Relaxed structures: F-43m AlSb(110) on F-43m TaRuSb(110)

1 cell of AlSb(110) on 1 of TaRuSb(110), with [1-10] along [1-10]; the film is strained by −0.4% and −0.4% in the plane and +0.4% along its normal. The learned potential PET-MAD placed the film on the substrate, for up to three pairs of terminations. DFT then relaxed up to 6 Å on each side of the interface, with the rest of the substrate held and the rest of the film rigid, and the same atoms of each slab alone.

The interface (11 Al, 11 Ru, 22 Sb and 11 Ta atoms), relaxed in r2SCAN+rVV10:
55
Lattice="4.342 0 0 0 6.1405 0 0 0 60.48" pbc="T T F"
Sb 0.003 2.966 7.171
Ru 2.176 4.646 7.483
Ta 0.002 6.138 7.483
Ru 0 1.496 9.524
Ta 2.173 3.086 9.454
Sb 2.171 0.018 9.578
Sb 0 3.068 11.666
Ru 2.171 4.607 11.701
Ta 0.002 6.13 11.712
Sb 2.171 0 13.851
Ru 0 1.535 13.851
Ta 2.171 3.07 13.851
Ta 0 0 16.022
Sb 0 3.07 16.022
Ru 2.171 4.605 16.022
Sb 2.171 0 18.193
Ru 0 1.535 18.193
Ta 2.171 3.07 18.193
Ta 0 0 20.364
Sb 0 3.07 20.364
Ru 2.171 4.605 20.364
Sb 2.171 0 22.535
Ru 0 1.535 22.535
Ta 2.171 3.07 22.535
Sb 4.341 3.063 24.712
Ru 2.17 4.598 24.691
Ta 4.341 6.133 24.697
Sb 2.17 0.016 26.83
Ru 4.341 1.513 26.884
Ta 2.17 3.066 26.895
Ru 2.169 4.656 28.924
Ta 4.34 6.139 29.036
Sb 4.34 3.07 29.061
Sb 2.168 6.054 31.192
Al 4.339 1.6 31.323
Al 2.166 4.609 33.417
Sb 4.337 3.074 33.489
Al 4.335 1.497 35.644
Sb 2.165 6.102 35.628
Sb 4.334 3.034 37.816
Al 2.166 4.577 37.816
Al 4.337 1.507 40.004
Sb 2.163 6.104 40.004
Sb 4.334 3.034 42.191
Al 2.166 4.577 42.191
Al 4.337 1.507 44.379
Sb 2.163 6.104 44.379
Sb 4.334 3.034 46.567
Al 2.166 4.577 46.567
Al 4.339 1.486 48.729
Sb 2.168 6.077 48.775
Sb 4.339 3.053 50.893
Al 2.17 4.607 51.035
Al 4.334 1.023 52.569
Sb 2.163 5.906 53.374

The slab of F-43m TaRuSb(110) alone (11 Ru, 11 Sb and 11 Ta atoms), relaxed in r2SCAN+rVV10:
33
Lattice="4.342 0 0 0 6.1405 0 0 0 35.84" pbc="T T F"
Sb 0.003 2.966 6.899
Ru 2.176 4.646 7.21
Ta 0.002 6.138 7.211
Ta 2.173 3.086 9.181
Sb 2.171 0.018 9.306
Ru 0 1.496 9.251
Sb 0 3.068 11.394
Ru 2.171 4.607 11.428
Ta 0.002 6.13 11.44
Sb 2.171 0 13.578
Ru 0 1.535 13.578
Ta 2.171 3.07 13.578
Ta 0 0 15.749
Sb 0 3.07 15.749
Ru 2.171 4.605 15.749
Sb 2.171 0 17.92
Ru 0 1.535 17.92
Ta 2.171 3.07 17.92
Ta 0 0 20.091
Sb 0 3.07 20.091
Ru 2.171 4.605 20.091
Sb 2.171 0 22.262
Ru 0 1.535 22.262
Ta 2.171 3.07 22.262
Sb 0 3.07 24.446
Ru 2.171 4.608 24.423
Ta 0 6.138 24.417
Sb 2.171 0.023 26.554
Ru 0 1.502 26.607
Ta 2.171 3.109 26.669
Ru 2.172 4.623 28.643
Ta 0.001 6.102 28.61
Sb 0 2.88 28.995

The strained slab of F-43m AlSb(110) alone (11 Al and 11 Sb atoms), relaxed in r2SCAN+rVV10:
22
Lattice="4.342 0 0 0 6.1405 0 0 0 35.84" pbc="T T F"
Sb 2.151 5.851 6.739
Al 4.322 0.969 7.542
Al 2.159 4.553 9.078
Sb 4.329 3.001 9.216
Sb 2.157 6.027 11.337
Al 4.328 1.435 11.382
Sb 4.324 2.981 13.543
Al 2.155 4.525 13.543
Al 4.326 1.454 15.731
Sb 2.153 6.052 15.731
Sb 4.324 2.981 17.919
Al 2.155 4.525 17.919
Al 4.326 1.454 20.107
Sb 2.153 6.052 20.107
Sb 4.324 2.981 22.294
Al 2.155 4.525 22.294
Al 4.328 1.434 24.456
Sb 2.157 6.025 24.503
Sb 4.328 3 26.621
Al 2.159 4.554 26.763
Al 4.323 0.971 28.296
Sb 2.152 5.854 29.101
